Relaxed surfaces of PbCd3KNaO6 (P3112)

Miller indices refer to the conventional cell with roughly a = 5.8 Å, c = 17.0 Å. A slab's termination, or an adsorbate's site, needn't be the most stable one. Unless it was free, the lattice is the bulk crystal's, which may come from another functional.

A (11-24) slab (45 Cd, 15 K, 15 Na, 90 O and 15 Pb atoms), relaxed in r2SCAN:
180
Lattice="10.1365 0 0 0 20.3635 0 0 0 25.5876" pbc="T T F"
K 9.074 19.288 7.278
K 5.647 5.675 7.51
K 5.633 12.454 7.457
O 4.254 0.589 7.809
O 0.664 7.699 7.841
O 0.25 14.362 7.76
O 3.603 14.199 7.922
O 7.207 17.449 7.916
Na 2.425 19.362 7.947
O 0.626 0.925 8.018
O 7.512 0.851 7.957
O 7.499 3.791 8.035
Na 8.972 5.727 8.042
O 3.642 7.412 7.97
O 3.913 10.463 7.97
Na 9.044 12.446 7.972
O 7.26 14.434 8.003
Cd 2.083 15.765 8.002
Cd 5.471 15.816 8.021
O 0.4 17.256 8.038
Cd 5.614 19.233 8.032
Cd 5.732 2.209 8.072
Cd 2.345 2.284 8.113
Pb 9.086 2.354 8.122
O 0.567 4.006 8.069
Cd 2.185 5.689 8.123
Cd 5.719 9.037 8.077
Cd 9.005 9.032 8.106
O 0.913 10.793 8.104
Cd 2.341 12.474 8.139
Pb 8.868 15.852 8.051
O 3.939 17.506 8.123
O 3.869 3.86 8.207
O 7.351 7.512 8.16
Pb 2.295 9.062 8.178
O 7.457 10.638 8.157
O 9.169 2.292 10.24
O 8.745 15.911 10.235
O 5.761 9.24 10.31
O 5.492 15.934 10.252
Pb 3.876 17.518 10.335
Cd 0.503 17.584 10.319
Cd 7.28 17.571 10.338
O 2.218 19.111 10.301
Cd 0.609 0.534 10.356
K 3.994 0.596 10.441
Na 7.386 0.584 10.36
O 2.27 2.472 10.425
Pb 3.98 4.015 10.417
Cd 7.309 4.04 10.42
O 2.375 5.513 10.403
Cd 7.262 7.334 10.388
Na 3.97 7.359 10.423
O 2.372 9.175 10.377
O 8.91 9.272 10.432
Cd 0.57 10.801 10.412
Cd 4.018 10.79 10.429
Pb 7.353 10.789 10.393
O 8.839 12.367 10.413
Na 3.932 14.135 10.352
K 0.524 14.174 10.375
Cd 7.221 14.153 10.399
O 2.318 16.039 10.439
O 5.569 18.962 10.365
O 5.666 2.534 10.462
Cd 0.594 3.996 10.469
O 5.552 5.617 10.453
K 0.532 7.384 10.46
O 2.352 12.346 10.503
O 5.778 12.361 10.461
O 8.943 5.531 10.646
O 9.014 19.242 10.554
O 4.015 3.988 12.572
O 0.47 17.592 12.591
O 3.788 17.653 12.564
O 0.552 0.302 12.697
O 7.425 7.181 12.708
O 0.73 10.894 12.661
O 7.39 10.88 12.704
Cd 2.231 19.217 12.73
Pb 8.984 19.224 12.727
O 7.281 0.4 12.752
Na 2.283 2.273 12.794
Cd 5.721 2.273 12.794
K 9.039 2.273 12.794
O 7.281 4.145 12.836
Cd 5.609 5.687 12.799
K 5.618 9.049 12.822
Cd 2.211 9.051 12.806
Na 8.975 9.079 12.837
O 3.784 10.894 12.786
Pb 2.293 12.454 12.794
Cd 5.66 12.454 12.794
Cd 9.025 12.454 12.794
O 3.784 14.015 12.801
Na 8.975 15.83 12.751
Cd 2.211 15.858 12.782
K 5.618 15.86 12.766
Cd 5.609 19.222 12.789
O 0.552 4.243 12.89
Cd 2.231 5.692 12.858
Pb 8.984 5.684 12.86
O 0.73 14.015 12.927
O 7.39 14.028 12.884
O 7.425 17.728 12.88
O 4.015 0.558 13.015
O 0.47 7.317 12.997
O 3.788 7.256 13.023
O 8.943 19.378 14.942
O 9.014 5.667 15.033
Cd 0.594 0.55 15.118
O 5.666 2.011 15.125
K 3.994 3.95 15.146
O 2.318 8.87 15.149
O 5.778 12.548 15.127
O 2.352 12.563 15.084
K 0.532 17.525 15.128
O 5.552 19.292 15.134
Pb 3.98 0.53 15.171
Cd 7.309 0.506 15.168
O 2.27 2.074 15.163
Cd 0.609 4.012 15.232
Na 7.386 3.961 15.228
O 5.569 5.947 15.223
Cd 7.28 7.338 15.25
K 0.524 10.734 15.212
Na 3.932 10.774 15.235
Cd 7.221 10.756 15.189
O 8.839 12.542 15.174
Cd 0.57 14.108 15.175
Cd 4.018 14.118 15.159
Pb 7.353 14.12 15.195
O 8.91 15.637 15.156
O 2.372 15.734 15.21
Na 3.97 17.55 15.164
Cd 7.262 17.575 15.199
O 2.375 19.396 15.185
O 9.169 2.253 15.347
O 2.218 5.797 15.287
Cd 0.503 7.325 15.269
Pb 3.876 7.391 15.253
O 5.492 8.974 15.335
O 5.761 15.669 15.277
O 8.745 8.998 15.352
O 3.869 0.686 17.38
Cd 2.341 12.435 17.449
O 7.457 14.271 17.43
Pb 2.295 15.847 17.409
O 7.351 17.397 17.427
O 0.567 0.54 17.519
Pb 9.086 2.191 17.465
Cd 2.345 2.261 17.474
Cd 5.732 2.336 17.515
O 3.939 7.403 17.465
O 0.4 7.653 17.55
Pb 8.868 9.057 17.537
O 0.913 14.115 17.484
Cd 5.719 15.872 17.511
Cd 9.005 15.877 17.482
Cd 2.185 19.22 17.464
Na 8.972 19.182 17.546
O 7.499 0.755 17.553
O 0.626 3.62 17.57
O 7.512 3.694 17.63
Na 2.425 5.546 17.64
Cd 5.614 5.676 17.556
Cd 2.083 9.144 17.586
Cd 5.471 9.092 17.567
O 7.26 10.475 17.585
Na 9.044 12.463 17.616
O 3.913 14.446 17.617
O 3.642 17.497 17.617
O 7.207 7.46 17.672
O 3.603 10.71 17.666
O 0.664 17.21 17.747
O 4.254 3.956 17.779
O 0.25 10.547 17.827
K 5.633 12.455 18.13
K 5.647 19.234 18.078
K 9.074 5.621 18.309

A (11-23) slab (36 Cd, 12 K, 12 Na, 72 O and 12 Pb atoms), relaxed in r2SCAN with the first 59 atoms held:
144
Lattice="10.1365 0 0 -5.0682 18.8345 0 0 0 25.6677" pbc="T T F"
O 0.493 10.188 10.895
Cd 2.23 11.899 10.931
O 3.803 10.108 10.961
Na -1.124 11.919 10.97
K 5.625 11.912 10.956
O 0.743 13.76 11.034
O -2.689 13.693 11.124
O 3.782 13.725 11.169
Cd -1.086 15.284 11.397
Pb 2.313 15.284 11.397
Cd 5.692 15.284 11.397
O 3.782 16.843 11.626
O -2.689 16.875 11.67
O 8.872 1.625 11.834
O 0.743 16.808 11.761
Na -1.124 18.648 11.825
K -4.512 18.656 11.839
O 5.561 1.546 11.9
Cd 2.23 18.669 11.864
O 2.373 1.655 12.093
Cd 0.543 3.166 12.23
Pb 3.912 3.158 12.214
Cd 7.29 3.158 12.214
O 5.59 4.594 12.411
O 2.196 4.717 12.426
O -1.087 4.838 12.674
Cd 0.609 6.549 12.692
K 3.955 6.549 12.692
Na 7.316 6.549 12.692
O -1.087 8.259 12.71
O 2.196 8.381 12.958
O 5.59 8.503 12.972
Cd 0.543 9.931 13.154
Pb 3.912 9.94 13.17
Cd 7.29 9.94 13.17
O 2.373 11.442 13.291
O -1.265 11.472 13.55
O 5.561 11.552 13.484
Cd -2.839 13.263 13.52
K 0.557 13.276 13.545
Na 3.944 13.283 13.558
O 5.811 15.124 13.623
O 2.38 15.057 13.713
O -1.287 15.089 13.758
Pb -2.755 16.648 13.986
Cd 0.624 16.648 13.986
Cd 3.982 16.648 13.986
O -1.287 18.206 14.214
O -4.325 18.172 14.349
O 2.38 18.239 14.259
K 5.625 1.185 14.428
Na 9.013 1.178 14.414
O 3.803 2.989 14.423
Cd 2.23 1.198 14.453
O 0.493 2.909 14.489
O 7.442 3.019 14.681
Pb -1.157 4.522 14.803
Cd 2.222 4.522 14.803
Cd 5.611 4.53 14.819
O 2.289 5.98 7.714
O 5.647 6.069 7.777
K 0.516 10.677 7.895
Pb 3.937 7.267 8.055
Cd 0.773 7.362 8.057
Cd 7.196 7.501 8.091
O 2.521 8.842 8.209
O -1.031 8.475 8.262
O 5.657 9.13 8.264
Na 3.867 10.688 8.368
Cd 7.093 10.745 8.448
O 5.71 12.686 8.416
O -1.503 12.262 8.508
O 2.264 12.38 8.687
K 0.57 17.337 8.676
Cd 0.701 13.923 8.817
Cd 3.915 13.907 8.846
Pb -2.762 13.955 8.923
O -1.097 15.274 8.91
O -4.132 15.66 9.131
O 2.411 15.49 9.152
Na 3.967 17.264 9.215
O 0.381 0.268 9.251
O 3.692 0.196 9.37
Cd -2.82 17.419 9.38
O 7.373 0.297 9.521
Cd 2.179 1.734 9.651
Cd 5.535 1.692 9.679
Pb 8.958 1.733 9.675
O 7.264 3.255 9.776
K -1.097 5.14 9.845
O 0.48 3.129 9.876
Na 2.263 5.038 9.915
Cd 5.62 5.056 9.915
O 4.004 3.403 10.034
O 4.093 6.914 10.151
O 7.357 7.077 10.34
O 0.56 7.102 10.421
Pb -1.091 8.579 10.583
Cd 2.237 8.591 10.609
Cd 5.632 8.576 10.604
O -2.668 10.065 10.673
O 0.513 5.977 14.996
O 7.274 6.04 15.026
O 3.998 6.251 15.225
K -1.181 7.959 15.214
Na 2.25 7.96 15.247
Cd 5.632 8.012 15.312
O 3.946 9.668 15.352
O 0.597 9.901 15.509
Cd 2.232 11.399 15.649
O 7.1 9.748 15.651
Cd 5.597 11.435 15.686
O -2.667 12.825 15.846
Pb -1.084 11.389 15.928
Cd 2.273 14.516 16.014
O 3.82 12.796 16.087
O 0.569 12.956 16.095
Na -1.098 14.71 16.159
O -2.769 16.5 16.243
O 0.64 16.627 16.3
O 3.621 16.304 16.387
Cd -1.09 18.046 16.523
Pb 2.336 18.001 16.462
Cd -4.31 18.115 16.565
O 2.494 0.794 16.701
K 5.644 14.602 16.689
O 9.036 0.522 16.841
Cd 7.458 2.45 16.914
O 6.067 0.778 17.014
Na 4.026 2.548 17.027
O 8.845 4.17 17.013
O 5.497 4.426 17.203
O 2.355 4.559 17.286
Pb 3.926 5.99 17.32
Cd 0.547 5.87 17.374
Cd 7.292 5.862 17.353
K 0.689 2.456 17.48
O 5.505 7.419 17.624
O 2.171 7.555 17.614
Cd 0.422 8.916 17.677
O -1.099 7.204 17.794
Na 7.497 8.947 17.848
O -0.977 10.501 17.857
K 3.889 9.449 18.02

A (11-22) slab (36 Cd, 12 K, 12 Na, 72 O and 12 Pb atoms), relaxed in r2SCAN:
144
Lattice="10.1365 0 0 0 17.6614 0 0 0 28.301" pbc="T T F"
O 2.225 5.77 7.775
O 5.545 5.89 7.818
Pb 3.862 7.039 8.254
Cd 0.695 7.067 8.3
Cd 7.13 7.197 8.332
O 2.444 8.548 8.631
K 0.493 10.36 8.642
O 9.022 8.121 8.682
O 5.62 8.793 8.779
Na 3.856 10.307 9.133
Cd 7.078 10.334 9.199
O 8.634 11.804 9.511
O 5.721 12.233 9.464
O 2.265 11.91 9.727
O 4.086 3.236 9.787
K 8.977 4.344 9.873
Na 2.356 4.669 9.891
Cd 5.522 4.785 10.028
Cd 0.707 13.416 10.057
Cd 3.959 13.394 10.082
Pb 7.385 13.424 10.176
O 3.955 6.482 10.335
O 9.062 14.736 10.313
K 0.621 16.802 10.334
O 0.452 6.349 10.54
O 7.243 6.256 10.455
O 2.438 14.899 10.582
O 6.012 15.06 10.587
Na 4.038 16.635 10.891
Pb 9.004 7.815 10.974
Cd 2.195 7.905 11.018
Cd 5.594 7.924 11.031
Cd 7.323 16.784 11.104
O 5.607 0.711 11.264
O 8.845 0.717 11.309
O 7.444 9.257 11.296
O 0.426 9.331 11.405
O 2.377 0.764 11.479
Pb 4 2.196 11.583
O 3.83 9.356 11.603
Cd 2.231 11.113 11.826
Na 9.037 11.075 11.825
Cd 0.518 2.078 11.884
Cd 7.284 2.126 11.93
K 5.636 11.132 11.889
O 1.993 3.778 12.105
O 5.69 3.643 12.205
O 0.739 12.936 12.252
O 7.484 12.858 12.303
O 8.993 3.742 12.417
O 3.888 12.941 12.382
Cd 0.547 5.452 12.704
K 3.893 5.473 12.756
Na 7.274 5.474 12.754
Pb 2.332 14.402 12.761
Cd 5.694 14.389 12.823
Cd 9.124 14.413 12.772
O 9.03 7.168 13.024
O 0.772 15.887 13.247
O 3.836 15.88 13.24
O 2.207 7.351 13.297
O 7.446 15.855 13.299
O 5.567 7.407 13.362
Cd 2.29 17.637 13.629
Cd 0.503 8.795 13.742
Pb 3.892 8.824 13.748
Na 9.074 17.571 13.659
K 5.598 17.65 13.718
O 3.813 1.85 13.864
Cd 7.272 8.788 13.857
O 2.341 10.311 13.997
O 0.477 1.69 14.066
O 5.546 10.338 14.235
O 7.409 1.717 14.304
Cd 2.204 3.24 14.444
O 8.881 10.178 14.437
Cd 5.572 3.233 14.559
Pb 8.96 3.204 14.553
K 0.53 12.039 14.583
Na 4.006 12.118 14.642
Cd 7.359 12.052 14.672
O 0.499 4.621 14.939
O 7.275 4.677 15.004
O 2.377 13.835 15.002
O 5.84 13.803 15.054
O 8.904 13.809 15.061
O 3.962 4.86 15.277
Na 2.206 6.554 15.547
K 8.961 6.555 15.545
Cd 0.625 15.3 15.478
Cd 4.056 15.276 15.529
Pb 7.4 15.288 15.54
Cd 5.615 6.576 15.597
O 3.925 8.286 15.884
O 8.956 16.748 15.919
O 2.416 16.831 15.998
O 5.807 16.753 16.049
O 0.622 8.385 16.096
O 7.061 8.25 16.196
K 0.567 0.896 16.412
Cd 2.216 9.902 16.371
Cd 5.586 9.95 16.417
Cd 7.299 0.915 16.475
Na 3.969 0.953 16.476
O 8.898 2.672 16.698
Pb 9.068 9.832 16.718
O 7.445 11.264 16.822
O 5.494 2.697 16.896
O 2.376 2.771 17.005
O 0.538 11.317 17.037
O 3.777 11.311 16.992
Cd 2.255 12.905 17.197
Cd 0.526 4.104 17.27
Cd 7.264 4.123 17.283
Pb 3.936 4.214 17.327
Na 9.106 13.054 17.41
O 0.943 14.63 17.714
O 7.506 14.79 17.719
O 5.52 5.679 17.761
O 2.174 5.772 17.846
O 9.023 5.546 17.966
K 5.689 12.887 17.967
O 3.994 14.954 17.988
Pb 2.317 16.265 18.125
Cd 5.775 16.274 18.244
Cd 9.027 16.295 18.219
Cd 0.453 7.243 18.273
Na 7.425 7.36 18.41
K 3.908 7.684 18.428
O 9.154 8.792 18.514
O 7.334 0.118 18.574
O 3.566 0.224 18.79
O 0.653 17.456 18.837
Cd 2.01 1.694 19.102
Na 8.924 1.721 19.168
O 0.551 3.235 19.522
O 3.954 3.907 19.618
K 5.562 1.668 19.659
O 7.512 3.48 19.67
Cd 2.062 4.831 19.969
Cd 5.763 4.961 20.001
Pb 8.93 4.989 20.047
O 0.477 6.138 20.483
O 7.293 6.258 20.526
